Relaxed structures from a DFT study of these cases:
- (ethylcyclopentadienyl)(pyrrolyl)ruthenium adsorbed on a full inhibitor layer of acetic acid (bound by AcOH → C2H3O2* + ½ H2; 7.6 per nm²) on bare Ru(0001)
- the reaction Ru(EtCp)(NC4H4) → C11H12NRu* + H* (by C-H scission; Ru(EtCp)(NC4H4) = (ethylcyclopentadienyl)(pyrrolyl)ruthenium) at a full inhibitor layer of acetic acid (bound by AcOH → C2H3O2* + ½ H2; 7.6 per nm²) on bare Ru(0001)
- the reaction [C2H3O2]* + Ru(EtCp)(NC4H4) → EtCp* + [C2H3O2]Ru(NC4H4)* (Ru(EtCp)(NC4H4) = (ethylcyclopentadienyl)(pyrrolyl)ruthenium) at a full inhibitor layer of acetic acid (bound by AcOH → C2H3O2* + ½ H2; 7.6 per nm²) on bare Ru(0001)
- the reaction Ru(EtCp)(NC4H4) → Ru(EtCp)* + NC4H4* (Ru(EtCp)(NC4H4) = (ethylcyclopentadienyl)(pyrrolyl)ruthenium) at a full inhibitor layer of acetic acid (bound by AcOH → C2H3O2* + ½ H2; 7.6 per nm²) on bare Ru(0001)
- (ethylcyclopentadienyl)(pyrrolyl)ruthenium adsorbed on a full inhibitor layer of acetic acid (bound by AcOH → C2H3O2* + ½ H2; 7.6 per nm²), less one molecule per cell, on bare Ru(0001)
- the reaction Ru(EtCp)(NC4H4) → C11H12NRu* + H* (by C-H scission; Ru(EtCp)(NC4H4) = (ethylcyclopentadienyl)(pyrrolyl)ruthenium) at a full inhibitor layer of acetic acid (bound by AcOH → C2H3O2* + ½ H2; 7.6 per nm²), less one molecule per cell, on bare Ru(0001)
- the reaction [C2H3O2]* + Ru(EtCp)(NC4H4) → EtCp* + [C2H3O2]Ru(NC4H4)* (Ru(EtCp)(NC4H4) = (ethylcyclopentadienyl)(pyrrolyl)ruthenium) at a full inhibitor layer of acetic acid (bound by AcOH → C2H3O2* + ½ H2; 7.6 per nm²), less one molecule per cell, on bare Ru(0001)
- the reaction Ru(EtCp)(NC4H4) → Ru(EtCp)* + NC4H4* (Ru(EtCp)(NC4H4) = (ethylcyclopentadienyl)(pyrrolyl)ruthenium) at a full inhibitor layer of acetic acid (bound by AcOH → C2H3O2* + ½ H2; 7.6 per nm²), less one molecule per cell, on bare Ru(0001)

They can include metastable forms and reference structures, such as a clean host or a free molecule. Learned potentials proposed many of the starting structures, and made any amorphous part.

A slab (C33H46NO22Ru101), relaxed in r2SCAN+rVV10 with the first 50 atoms held:
203
Lattice="13.485 0 0 -6.7425 11.6784 0 0 0 30" pbc="T T F"
Ru 0 1.557 6
Ru 2.697 1.557 6
Ru 5.394 1.557 6
Ru 8.091 1.557 6
Ru 10.788 1.557 6
Ru -1.349 3.893 6
Ru 1.348 3.893 6
Ru 4.045 3.893 6
Ru 6.742 3.893 6
Ru 9.439 3.893 6
Ru -2.697 6.229 6
Ru 0 6.229 6
Ru 2.697 6.229 6
Ru 5.394 6.229 6
Ru 8.091 6.229 6
Ru -4.046 8.564 6
Ru -1.349 8.564 6
Ru 1.348 8.564 6
Ru 4.045 8.564 6
Ru 6.742 8.564 6
Ru -5.394 10.9 6
Ru -2.697 10.9 6
Ru 0 10.9 6
Ru 2.697 10.9 6
Ru 5.394 10.9 6
Ru 1.348 0.779 8.126
Ru 4.045 0.779 8.126
Ru 6.742 0.779 8.126
Ru 9.439 0.779 8.126
Ru 12.136 0.779 8.126
Ru 0 3.114 8.126
Ru 2.697 3.114 8.126
Ru 5.394 3.114 8.126
Ru 8.091 3.114 8.126
Ru 10.788 3.114 8.126
Ru -1.349 5.45 8.126
Ru 1.348 5.45 8.126
Ru 4.045 5.45 8.126
Ru 6.742 5.45 8.126
Ru 9.439 5.45 8.126
Ru -2.697 7.786 8.126
Ru 0 7.786 8.126
Ru 2.697 7.786 8.126
Ru 5.394 7.786 8.126
Ru 8.091 7.786 8.126
Ru -4.046 10.121 8.126
Ru -1.349 10.121 8.126
Ru 1.348 10.121 8.126
Ru 4.045 10.121 8.126
Ru 6.742 10.121 8.126
Ru 0 1.561 10.244
Ru 8.089 1.551 10.244
Ru 6.738 3.884 10.235
Ru 9.446 3.886 10.246
Ru 8.098 6.221 10.226
Ru -4.036 8.566 10.244
Ru 6.739 8.565 10.238
Ru -5.399 10.901 10.246
Ru 2.699 1.563 10.265
Ru 5.391 1.56 10.257
Ru 10.789 1.557 10.257
Ru -1.35 3.894 10.252
Ru 1.352 3.899 10.259
Ru 4.045 3.899 10.267
Ru -2.698 6.23 10.251
Ru 0.002 6.23 10.257
Ru 2.702 6.222 10.269
Ru 5.385 6.226 10.258
Ru -1.349 8.565 10.256
Ru 1.352 8.566 10.255
Ru 4.045 8.557 10.251
Ru -2.698 10.904 10.258
Ru -0.008 10.898 10.255
Ru 2.693 10.902 10.253
Ru 5.397 10.901 10.251
Ru 1.335 0.744 12.284
Ru 4.065 0.8 12.307
Ru 6.763 0.758 12.286
Ru 9.472 0.795 12.304
Ru 12.132 0.771 12.289
Ru 0.016 3.111 12.28
Ru 2.661 3.127 12.314
Ru 5.388 3.108 12.297
Ru 8.085 3.114 12.259
Ru 10.805 3.137 12.295
Ru -1.377 5.445 12.286
Ru 6.776 5.428 12.261
Ru 9.389 5.437 12.291
Ru 1.329 5.48 12.31
Ru 8.11 7.747 12.254
Ru -2.698 7.794 12.3
Ru 0.019 7.777 12.287
Ru 2.723 7.8 12.301
Ru 5.443 7.883 12.34
Ru -4.077 10.146 12.298
Ru -1.378 10.099 12.298
Ru 1.322 10.142 12.294
Ru 4.021 10.102 12.291
Ru 6.735 10.077 12.301
Ru 4.037 5.441 12.371
H 5.498 6.339 13.183
C 6.478 8.731 14.065
N 7.594 7.898 14.213
O 1.327 0.546 14.34
O 6.909 0.608 14.341
O 11.97 0.739 14.348
O 0.15 3.082 14.325
O 8.061 3.224 14.303
O 0.111 7.644 14.34
O 9.726 0.866 14.38
O 4.214 0.993 14.39
O 5.314 2.953 14.351
O 2.39 3.087 14.413
O 10.904 3.35 14.38
O -1.559 5.342 14.354
O 3.893 5.329 14.431
O 8.929 5.297 14.375
O 1.186 5.678 14.398
O 2.875 7.939 14.388
O -2.636 7.97 14.372
O -1.513 9.916 14.356
O 3.823 9.962 14.351
O -4.201 10.347 14.39
O 1.191 10.296 14.372
C 10.857 0.825 14.935
C 4.806 1.961 14.941
C 1.25 3.039 14.94
C 8.385 4.279 14.901
C -2.103 4.372 14.94
C 0.619 6.66 14.942
C -2.085 8.954 14.936
C 3.329 8.971 14.95
C -4.759 11.331 14.942
C 0.686 11.304 14.933
C 6.309 9.387 15.3
C 4.417 5.698 15.5
C 8.063 7.948 15.462
H 5.616 10.183 15.497
O 5.514 6.34 15.601
H 8.984 7.449 15.715
C 7.29 8.897 16.198
C 10.929 0.896 16.435
C 4.924 1.974 16.44
C 1.122 2.943 16.436
C 8.041 4.313 16.357
C -2.212 4.47 16.439
H 6.959 4.452 16.425
C 0.475 6.681 16.437
C -2.079 8.996 16.438
C 3.345 8.989 16.45
C 0.666 11.347 16.433
C -4.651 11.506 16.429
H 2.832 4.7 16.48
H 2.695 0.713 16.608
H 11.507 1.78 16.702
H 0.366 2.196 16.671
H 5.91 2.347 16.712
C 3.658 5.347 16.744
H -2.548 5.474 16.701
H -0.572 6.501 16.671
H 1.101 0.003 16.849
H 11.472 0.03 16.819
H 7.689 0.667 16.769
H 4.18 2.662 16.845
H 8.293 3.355 16.816
H 10.581 3.731 16.829
H 0.782 3.905 16.819
H 0.728 7.67 16.815
H 4.223 8.427 16.79
H 2.455 8.509 16.847
H -1.07 8.782 16.785
H -2.334 10 16.77
H 3.426 10.006 16.824
H -0.353 11.153 16.766
H 9.94 0.947 16.884
H 4.77 0.984 16.859
H 2.062 2.689 16.916
H -1.232 4.309 16.886
H 8.529 5.138 16.866
H 1.094 5.932 16.919
H -2.771 8.269 16.861
H -4.189 10.649 16.902
H 1.327 10.598 16.859
H 7.641 9.439 17.056
H 3.288 6.263 17.204
Ru 6.441 7.144 17.299
H 4.326 4.869 17.457
H 6.719 3.815 18.711
H 8.52 5.973 18.926
C 7.577 6.499 18.98
C 7.422 7.913 19.036
H 8.221 8.639 18.998
H 5.041 4.131 19.114
C 6.287 5.869 19.085
C 5.325 6.925 19.107
C 6.02 8.188 19.065
H 5.561 9.167 19.085
H 4.255 6.798 19.181
C 6.068 4.415 19.353
C 6.35 4.08 20.821
H 6.197 3.017 21.014
H 7.379 4.329 21.086
H 5.691 4.646 21.481

A slab (C33H46NO22Ru101), relaxed in r2SCAN+rVV10 with the first 50 atoms held:
203
Lattice="13.485 0 0 -6.7425 11.6784 0 0 0 30" pbc="T T F"
Ru 0 1.557 6
Ru 2.697 1.557 6
Ru 5.394 1.557 6
Ru 8.091 1.557 6
Ru 10.788 1.557 6
Ru -1.349 3.893 6
Ru 1.348 3.893 6
Ru 4.045 3.893 6
Ru 6.742 3.893 6
Ru 9.439 3.893 6
Ru -2.697 6.229 6
Ru 0 6.229 6
Ru 2.697 6.229 6
Ru 5.394 6.229 6
Ru 8.091 6.229 6
Ru -4.046 8.564 6
Ru -1.349 8.564 6
Ru 1.348 8.564 6
Ru 4.045 8.564 6
Ru 6.742 8.564 6
Ru -5.394 10.9 6
Ru -2.697 10.9 6
Ru 0 10.9 6
Ru 2.697 10.9 6
Ru 5.394 10.9 6
Ru 1.348 0.779 8.126
Ru 4.045 0.779 8.126
Ru 6.742 0.779 8.126
Ru 9.439 0.779 8.126
Ru 12.136 0.779 8.126
Ru 0 3.114 8.126
Ru 2.697 3.114 8.126
Ru 5.394 3.114 8.126
Ru 8.091 3.114 8.126
Ru 10.788 3.114 8.126
Ru -1.349 5.45 8.126
Ru 1.348 5.45 8.126
Ru 4.045 5.45 8.126
Ru 6.742 5.45 8.126
Ru 9.439 5.45 8.126
Ru -2.697 7.786 8.126
Ru 0 7.786 8.126
Ru 2.697 7.786 8.126
Ru 5.394 7.786 8.126
Ru 8.091 7.786 8.126
Ru -4.046 10.121 8.126
Ru -1.349 10.121 8.126
Ru 1.348 10.121 8.126
Ru 4.045 10.121 8.126
Ru 6.742 10.121 8.126
Ru 0 1.56 10.245
Ru 8.088 1.552 10.247
Ru 6.737 3.883 10.239
Ru 9.444 3.885 10.248
Ru -2.698 6.229 10.249
Ru 8.098 6.219 10.224
Ru -4.036 8.567 10.24
Ru 6.737 8.567 10.239
Ru -5.4 10.901 10.247
Ru 2.698 1.563 10.264
Ru 5.392 1.562 10.258
Ru 10.789 1.557 10.257
Ru -1.35 3.894 10.253
Ru 1.352 3.898 10.259
Ru 4.046 3.9 10.272
Ru 0.001 6.23 10.257
Ru 2.702 6.222 10.265
Ru 5.384 6.228 10.26
Ru -1.349 8.566 10.256
Ru 1.351 8.566 10.254
Ru 4.048 8.559 10.252
Ru -2.697 10.903 10.258
Ru -0.01 10.898 10.257
Ru 2.693 10.902 10.255
Ru 5.395 10.901 10.253
Ru 8.106 7.748 12.244
Ru 1.334 0.744 12.285
Ru 4.063 0.798 12.3
Ru 6.762 0.757 12.289
Ru 9.472 0.794 12.3
Ru 12.132 0.772 12.292
Ru 0.016 3.112 12.281
Ru 2.662 3.125 12.317
Ru 5.387 3.107 12.308
Ru 8.085 3.115 12.268
Ru 10.806 3.139 12.295
Ru -1.376 5.445 12.288
Ru 6.776 5.429 12.261
Ru 9.39 5.437 12.289
Ru 1.331 5.48 12.304
Ru -2.698 7.794 12.292
Ru 0.019 7.775 12.288
Ru 2.723 7.801 12.29
Ru 5.443 7.887 12.348
Ru -4.076 10.145 12.296
Ru -1.377 10.097 12.306
Ru 1.321 10.141 12.292
Ru 4.023 10.103 12.299
Ru 6.734 10.078 12.305
Ru 4.034 5.445 12.373
H 5.504 6.332 13.182
C 6.488 8.771 14.088
N 7.584 7.908 14.197
O 1.328 0.542 14.342
O 6.922 0.609 14.347
O 0.149 3.086 14.328
O 8.054 3.245 14.323
O 0.122 7.639 14.347
O 11.969 0.752 14.353
O 9.725 0.876 14.37
O 4.213 0.97 14.37
O 5.31 2.929 14.376
O 2.389 3.079 14.418
O 10.899 3.36 14.379
O -1.552 5.347 14.359
O 3.916 5.312 14.436
O 8.928 5.314 14.37
O 1.207 5.677 14.381
O 2.879 7.929 14.358
O -2.64 7.959 14.35
O -1.507 9.901 14.377
O 3.842 9.947 14.376
O -4.193 10.348 14.385
O 1.205 10.3 14.364
C 10.854 0.866 14.932
C 4.824 1.914 14.942
C 1.247 3.052 14.944
C 8.362 4.313 14.906
C -2.107 4.381 14.942
C 0.668 6.669 14.936
C -2.092 8.935 14.934
C 3.327 8.95 14.944
C -4.737 11.339 14.939
C 0.744 11.326 14.931
C 8.09 7.925 15.424
C 6.362 9.404 15.353
C 4.472 5.646 15.501
O 5.43 6.48 15.601
H 5.711 10.232 15.571
H 8.975 7.358 15.661
C 7.388 8.892 16.198
C 7.965 4.404 16.349
C 10.905 0.999 16.428
C 4.99 1.821 16.434
C 1.118 3.005 16.444
H 3.265 4.191 16.426
C -2.225 4.475 16.44
H 6.884 4.55 16.374
C 0.635 6.695 16.438
C -2.166 8.917 16.435
C 3.231 8.935 16.44
C 0.881 11.405 16.424
C -4.583 11.544 16.418
H 2.697 0.797 16.555
H 5.043 0.777 16.734
H 11.711 1.682 16.69
H 0.302 2.334 16.705
H 5.891 2.354 16.73
C 3.925 4.989 16.736
H -2.478 5.5 16.714
H -3.212 8.822 16.726
H 2.181 8.992 16.718
H 1.895 11.134 16.703
H 7.402 0.729 16.774
H 9.958 1.363 16.82
H 10.509 3.787 16.814
H 0.88 4.009 16.798
H 8.435 5.251 16.839
H -0.242 6.14 16.771
H 1.523 6.223 16.848
H 0.55 7.718 16.796
H -1.638 8.041 16.81
H 3.64 7.997 16.821
H 11.133 0.029 16.876
H 4.142 2.287 16.935
H 2.03 2.678 16.931
H 8.197 3.467 16.859
H -1.267 4.218 16.894
H -1.744 9.822 16.865
H 3.775 9.764 16.884
H -4.021 10.742 16.883
H 0.2 10.691 16.891
H -5.565 11.65 16.879
H 7.834 9.42 17.021
H 3.374 5.722 17.322
Ru 6.198 7.415 17.311
H 4.736 4.617 17.362
H -4.062 7.63 18.463
H 9.134 5.912 18.668
H 6.552 5.064 18.966
C 6.385 6.132 19.001
C 7.428 7.135 19.015
H 4.154 6.323 19.139
C 5.123 6.793 19.09
C 8.901 6.895 19.083
C 5.374 8.201 19.107
C 6.785 8.407 19.116
H 4.62 8.975 19.141
H 7.285 9.365 19.138
C 9.416 6.977 20.522
H -2.995 6.788 20.561
H -4.257 7.965 20.945
H 8.916 6.243 21.156

A slab (C22H33O22Ru100), relaxed in r2SCAN+rVV10 with the first 50 atoms held:
177
Lattice="13.485 0 0 -6.7425 11.6784 0 0 0 25" pbc="T T F"
Ru 0 1.557 6
Ru 2.697 1.557 6
Ru 5.394 1.557 6
Ru 8.091 1.557 6
Ru 10.788 1.557 6
Ru -1.349 3.893 6
Ru 1.348 3.893 6
Ru 4.045 3.893 6
Ru 6.742 3.893 6
Ru 9.439 3.893 6
Ru -2.697 6.229 6
Ru 0 6.229 6
Ru 2.697 6.229 6
Ru 5.394 6.229 6
Ru 8.091 6.229 6
Ru -4.046 8.564 6
Ru -1.349 8.564 6
Ru 1.348 8.564 6
Ru 4.045 8.564 6
Ru 6.742 8.564 6
Ru -5.394 10.9 6
Ru -2.697 10.9 6
Ru 0 10.9 6
Ru 2.697 10.9 6
Ru 5.394 10.9 6
Ru 1.348 0.779 8.126
Ru 4.045 0.779 8.126
Ru 6.742 0.779 8.126
Ru 9.439 0.779 8.126
Ru 12.136 0.779 8.126
Ru 0 3.114 8.126
Ru 2.697 3.114 8.126
Ru 5.394 3.114 8.126
Ru 8.091 3.114 8.126
Ru 10.788 3.114 8.126
Ru -1.349 5.45 8.126
Ru 1.348 5.45 8.126
Ru 4.045 5.45 8.126
Ru 6.742 5.45 8.126
Ru 9.439 5.45 8.126
Ru -2.697 7.786 8.126
Ru 0 7.786 8.126
Ru 2.697 7.786 8.126
Ru 5.394 7.786 8.126
Ru 8.091 7.786 8.126
Ru -4.046 10.121 8.126
Ru -1.349 10.121 8.126
Ru 1.348 10.121 8.126
Ru 4.045 10.121 8.126
Ru 6.742 10.121 8.126
Ru 0.005 1.563 10.247
Ru -2.704 6.227 10.25
Ru 2.69 6.226 10.25
Ru 5.388 6.225 10.247
Ru -4.046 8.557 10.247
Ru 4.047 8.565 10.243
Ru 6.746 8.563 10.243
Ru -5.395 10.899 10.244
Ru 5.396 10.906 10.239
Ru 2.703 1.554 10.258
Ru 5.399 1.553 10.263
Ru 8.09 1.555 10.261
Ru 10.789 1.561 10.261
Ru -1.35 3.892 10.257
Ru 1.351 3.897 10.256
Ru 4.052 3.89 10.253
Ru 6.747 3.895 10.261
Ru 9.438 3.889 10.268
Ru -0.003 6.231 10.254
Ru 8.087 6.227 10.254
Ru -1.35 8.566 10.259
Ru 1.351 8.567 10.255
Ru -2.699 10.895 10.261
Ru -0.004 10.898 10.263
Ru 2.698 10.903 10.26
Ru 5.428 7.802 12.244
Ru 6.729 10.089 12.249
Ru 1.35 0.739 12.288
Ru 6.772 0.748 12.307
Ru 4.065 0.784 12.306
Ru 9.485 0.79 12.315
Ru 12.141 0.776 12.281
Ru 0.035 3.11 12.294
Ru 2.677 3.121 12.291
Ru 5.392 3.084 12.301
Ru 8.095 3.125 12.305
Ru 10.818 3.14 12.312
Ru -1.372 5.444 12.282
Ru 4.046 5.449 12.283
Ru 1.336 5.482 12.3
Ru 6.689 5.49 12.312
Ru 9.393 5.452 12.309
Ru -2.705 7.79 12.293
Ru 0.023 7.775 12.29
Ru 2.74 7.806 12.291
Ru 8.065 7.796 12.27
Ru -4.098 10.115 12.293
Ru -1.379 10.092 12.312
Ru 1.341 10.133 12.299
Ru 4.075 10.093 12.287
O 12.024 0.733 14.33
O -1.455 5.333 14.333
O 4.145 5.478 14.338
O 0.164 7.641 14.345
O -2.677 7.934 14.348
O 1.327 0.483 14.36
O 6.933 0.552 14.366
O 9.778 0.813 14.392
O 4.182 0.93 14.381
O 5.308 2.877 14.361
O 0.249 3.073 14.359
O 2.487 3.122 14.356
O 8.131 3.319 14.351
O 11.004 3.342 14.404
O 9.124 5.34 14.385
O 1.293 5.702 14.371
O 6.378 5.665 14.41
O 2.996 7.955 14.379
O -1.555 9.883 14.38
O 4.184 9.853 14.366
O -4.409 10.161 14.374
O 1.283 10.271 14.373
C 10.917 0.778 14.934
C 4.775 1.892 14.943
C 1.37 3.049 14.932
C -1.94 4.346 14.944
C 8.56 4.349 14.937
C 0.773 6.704 14.93
C -2.146 8.915 14.936
C 3.626 8.882 14.95
C -4.976 11.136 14.943
C 0.739 11.254 14.946
C 5.238 5.572 14.951
C 11.002 0.773 16.433
C 4.862 1.884 16.442
C 1.385 2.93 16.429
C -1.861 4.423 16.442
C 8.395 4.354 16.429
C 0.866 6.81 16.425
C 3.795 8.825 16.443
C -2.212 8.927 16.436
C -5.171 11.051 16.431
C 0.71 11.263 16.446
C 5.163 5.592 16.453
H 11.719 1.532 16.744
H 5.889 2.099 16.736
H 2.134 2.199 16.723
H 7.356 4.13 16.659
H -0.811 4.464 16.727
H 1.044 7.85 16.697
H 4.862 8.845 16.677
H -6.09 11.564 16.711
H 7.75 0.567 16.812
H 4.554 0.921 16.845
H 0.41 2.624 16.801
H 4.219 2.669 16.84
H 5.348 4.582 16.819
H -2.336 5.35 16.767
H 4.166 5.889 16.768
H 1.663 6.175 16.806
H -2.956 8.215 16.786
H -1.232 8.655 16.832
H -2.453 9.931 16.785
H -5.19 10.011 16.75
H -0.316 11.077 16.765
H 4.648 11.485 16.754
H 10.032 0.954 16.891
H 9.001 3.552 16.852
H 11.15 3.573 16.922
H 1.662 3.894 16.861
H 8.681 5.311 16.86
H 5.921 6.252 16.872
H -0.084 6.503 16.866
H 3.342 7.933 16.86
H 3.346 9.71 16.892
H 1.355 10.489 16.854
H -4.336 11.55 16.928
